Relaxed structures: Fm-3m ScN(100) on R-3m MgCN2(01-12)

5 cells of ScN(100) on 3 of MgCN2(01-12), with [011] along [2-1-10]; the film is strained by +1.8% and −4.6% in the plane and +0.8% along its normal. The learned potential PET-MAD placed the film on the substrate, for up to three pairs of terminations. DFT then relaxed up to 6 Å on each side of the interface, with the rest of the substrate held and the rest of the film rigid, and the same atoms of each slab alone.

The interface (21 C, 21 Mg, 92 N and 50 Sc atoms), relaxed in r2SCAN+rVV10:
184
Lattice="3.2429 0 0 0 15.1925 0 0 0 53.76" pbc="T T F"
N 1.62 2.479 7.416
N 1.62 7.543 7.416
N 1.62 12.607 7.416
C 1.621 1.314 7.742
C 1.621 6.379 7.742
C 1.621 11.443 7.742
Mg 3.241 3.781 7.856
Mg 3.241 8.845 7.856
Mg 3.241 13.909 7.856
N 1.621 0.133 8.11
N 1.621 5.197 8.11
N 1.621 10.261 8.11
N 3.242 3.556 9.988
N 3.242 8.62 9.988
N 3.242 13.684 9.988
C 3.242 2.411 10.402
Mg 1.62 4.945 10.351
C 3.242 7.475 10.402
Mg 1.62 10.01 10.351
C 3.242 12.539 10.402
Mg 1.62 15.074 10.351
N 3.242 1.263 10.814
N 3.242 6.327 10.814
N 3.242 11.391 10.814
N 1.621 4.582 12.533
N 1.621 9.646 12.533
N 1.621 14.71 12.533
Mg 0 0.911 12.986
C 1.621 3.443 12.986
Mg 0 5.975 12.986
C 1.621 8.507 12.986
Mg 0 11.039 12.986
C 1.621 13.572 12.986
N 1.621 2.305 13.44
N 1.621 7.369 13.44
N 1.621 12.433 13.44
N 0 0.556 15.143
N 0 5.62 15.143
N 0 10.684 15.143
Mg 1.621 1.949 15.596
C 0 4.481 15.596
Mg 1.621 7.014 15.596
C 0 9.546 15.596
Mg 1.621 12.078 15.596
C 0 14.61 15.596
N 0 3.343 16.049
N 0 8.407 16.049
N 0 13.471 16.049
N 1.621 1.594 17.752
N 1.621 6.658 17.752
N 1.621 11.723 17.752
C 1.621 0.456 18.205
Mg 0 2.988 18.205
C 1.621 5.52 18.205
Mg 0 8.052 18.205
C 1.621 10.584 18.205
Mg 0 13.116 18.205
N 1.621 4.381 18.658
N 1.621 9.445 18.658
N 1.621 14.509 18.658
N 0 7.654 20.337
N 0 12.848 20.41
N 0 2.658 20.495
Mg 1.621 9.096 20.707
C 0 11.67 20.744
C 0 6.535 20.83
C 0 1.505 20.919
Mg 1.621 4.063 20.892
Mg 1.621 14.21 20.879
N 0 10.497 21.07
N 0 0.36 21.337
N 0 5.418 21.329
N 1.621 8.891 22.772
C 1.622 7.758 23.214
Mg 0 10.164 23.201
N 1.621 13.81 23.218
N 1.621 3.888 23.433
C 1.622 12.6 23.429
Mg 0 0.04 23.642
C 1.622 2.665 23.578
Mg 0 5.317 23.627
N 1.621 1.461 23.738
N 1.621 6.655 23.699
N 1.621 11.411 23.69
N 0 8.931 25.93
N 0 14.982 25.932
N 0 5.779 25.996
Sc 1.621 7.355 25.961
Sc 1.621 1.32 26.082
Sc 1.621 4.274 26.128
Sc 1.621 10.47 26.051
Sc 1.621 13.444 26.081
N 0 2.805 26.186
N 0 11.973 26.175
N 1.621 7.373 28.21
Sc 0 8.893 28.236
N 1.621 1.278 28.309
Sc 0 2.806 28.323
N 1.621 4.341 28.305
Sc 0 5.857 28.255
N 1.621 10.401 28.27
Sc 0 11.933 28.293
N 1.621 13.474 28.281
Sc 0 14.973 28.297
Sc 1.621 4.341 30.543
N 0 5.863 30.529
Sc 1.621 7.375 30.525
N 0 8.887 30.516
Sc 1.621 10.406 30.53
Sc 1.621 13.448 30.546
N 0 14.966 30.542
Sc 1.621 1.294 30.555
N 0 2.817 30.565
N 0 11.929 30.553
N 1.621 1.296 32.794
Sc 0 2.815 32.794
N 1.621 4.334 32.794
Sc 0 5.854 32.794
N 1.621 7.373 32.794
Sc 0 8.892 32.794
N 1.621 10.412 32.794
Sc 0 11.931 32.794
N 1.621 13.45 32.794
Sc 0 14.969 32.794
Sc 1.621 1.296 35.063
N 0 2.815 35.063
Sc 1.621 4.334 35.063
N 0 5.854 35.063
Sc 1.621 7.373 35.063
N 0 8.892 35.063
Sc 1.621 10.412 35.063
N 0 11.931 35.063
Sc 1.621 13.45 35.063
N 0 14.969 35.063
N 1.621 1.296 37.332
Sc 0 2.815 37.332
N 1.621 4.334 37.332
Sc 0 5.854 37.332
N 1.621 7.373 37.332
Sc 0 8.892 37.332
N 1.621 10.412 37.332
Sc 0 11.931 37.332
N 1.621 13.45 37.332
Sc 0 14.969 37.332
Sc 1.621 1.296 39.601
N 0 2.815 39.601
Sc 1.621 4.334 39.601
N 0 5.854 39.601
Sc 1.621 7.373 39.601
N 0 8.892 39.601
Sc 1.621 10.412 39.601
N 0 11.931 39.601
Sc 1.621 13.45 39.601
N 0 14.969 39.601
N 1.621 1.296 41.87
Sc 0 2.815 41.87
N 1.621 4.334 41.87
Sc 0 5.854 41.87
N 1.621 7.373 41.87
Sc 0 8.892 41.87
N 1.621 10.412 41.87
Sc 0 11.931 41.87
N 1.621 13.45 41.87
Sc 0 14.969 41.87
Sc 1.623 1.296 44.097
N 3.242 2.814 44.114
Sc 1.623 4.334 44.097
N 3.242 5.852 44.114
Sc 1.623 7.373 44.097
N 3.242 8.891 44.114
Sc 1.623 10.411 44.097
N 3.242 11.929 44.114
Sc 1.623 13.45 44.097
N 3.242 14.968 44.114
N 1.622 1.295 46.312
Sc 3.242 2.814 46.286
N 1.622 4.333 46.312
Sc 3.242 5.852 46.286
N 1.622 7.372 46.312
Sc 3.242 8.891 46.286
N 1.622 10.41 46.312
Sc 3.242 11.929 46.286
N 1.622 13.449 46.312
Sc 3.242 14.968 46.286

The strained slab of Fm-3m ScN(100) alone (50 N and 50 Sc atoms), relaxed in r2SCAN+rVV10:
100
Lattice="3.2429 0 0 0 15.1925 0 0 0 33.6" pbc="T T F"
Sc 1.622 1.278 6.673
N 0 2.798 6.669
Sc 1.622 4.317 6.673
N 0 5.836 6.669
Sc 1.621 7.355 6.673
N 0 8.875 6.669
Sc 1.621 10.394 6.673
N 0 11.913 6.669
Sc 1.621 13.432 6.673
N 0 14.952 6.669
N 1.622 1.278 8.864
Sc 0 2.797 8.871
N 1.622 4.317 8.864
Sc 0 5.836 8.871
N 1.622 7.355 8.864
Sc 0 8.874 8.871
N 1.622 10.394 8.864
Sc 0 11.913 8.871
N 1.622 13.432 8.864
Sc 0 14.951 8.871
Sc 1.622 1.278 11.128
N 0 2.797 11.127
Sc 1.621 4.317 11.128
N 0 5.836 11.127
Sc 1.621 7.355 11.128
N 0 8.874 11.127
Sc 1.622 10.394 11.128
N 0 11.913 11.127
Sc 1.621 13.432 11.128
N 0 14.951 11.127
N 1.622 1.278 13.377
Sc 0 2.797 13.377
N 1.622 4.317 13.377
Sc 0 5.836 13.377
N 1.622 7.355 13.377
Sc 0 8.874 13.377
N 1.622 10.394 13.377
Sc 0 11.913 13.377
N 1.622 13.432 13.377
Sc 0 14.951 13.377
Sc 1.622 1.278 15.646
N 0 2.797 15.646
Sc 1.622 4.317 15.646
N 0 5.836 15.646
Sc 1.622 7.355 15.646
N 0 8.874 15.646
Sc 1.622 10.394 15.646
N 0 11.913 15.646
Sc 1.622 13.432 15.646
N 0 14.951 15.646
N 1.622 1.278 17.915
Sc 0 2.797 17.915
N 1.622 4.317 17.915
Sc 0 5.836 17.915
N 1.622 7.355 17.915
Sc 0 8.874 17.915
N 1.622 10.394 17.915
Sc 0 11.913 17.915
N 1.622 13.432 17.915
Sc 0 14.951 17.915
Sc 1.622 1.278 20.184
N 0 2.797 20.184
Sc 1.622 4.317 20.184
N 0 5.836 20.184
Sc 1.622 7.355 20.184
N 0 8.874 20.184
Sc 1.622 10.394 20.184
N 0 11.913 20.184
Sc 1.622 13.432 20.184
N 0 14.951 20.184
N 1.622 1.278 22.453
Sc 0 2.797 22.453
N 1.622 4.317 22.453
Sc 0 5.836 22.453
N 1.622 7.355 22.453
Sc 0 8.874 22.453
N 1.622 10.394 22.453
Sc 0 11.913 22.453
N 1.622 13.432 22.453
Sc 0 14.951 22.453
Sc 1.623 1.278 24.68
N 3.242 2.796 24.697
Sc 1.623 4.317 24.68
N 3.242 5.835 24.697
Sc 1.623 7.355 24.68
N 3.242 8.873 24.697
Sc 1.623 10.394 24.68
N 3.242 11.912 24.697
Sc 1.623 13.432 24.68
N 3.242 14.95 24.697
N 1.622 1.277 26.895
Sc 0 2.796 26.869
N 1.622 4.315 26.895
Sc 0 5.834 26.869
N 1.622 7.354 26.895
Sc 0 8.873 26.869
N 1.622 10.392 26.895
Sc 0 11.912 26.869
N 1.622 13.431 26.895
Sc 0 14.95 26.869
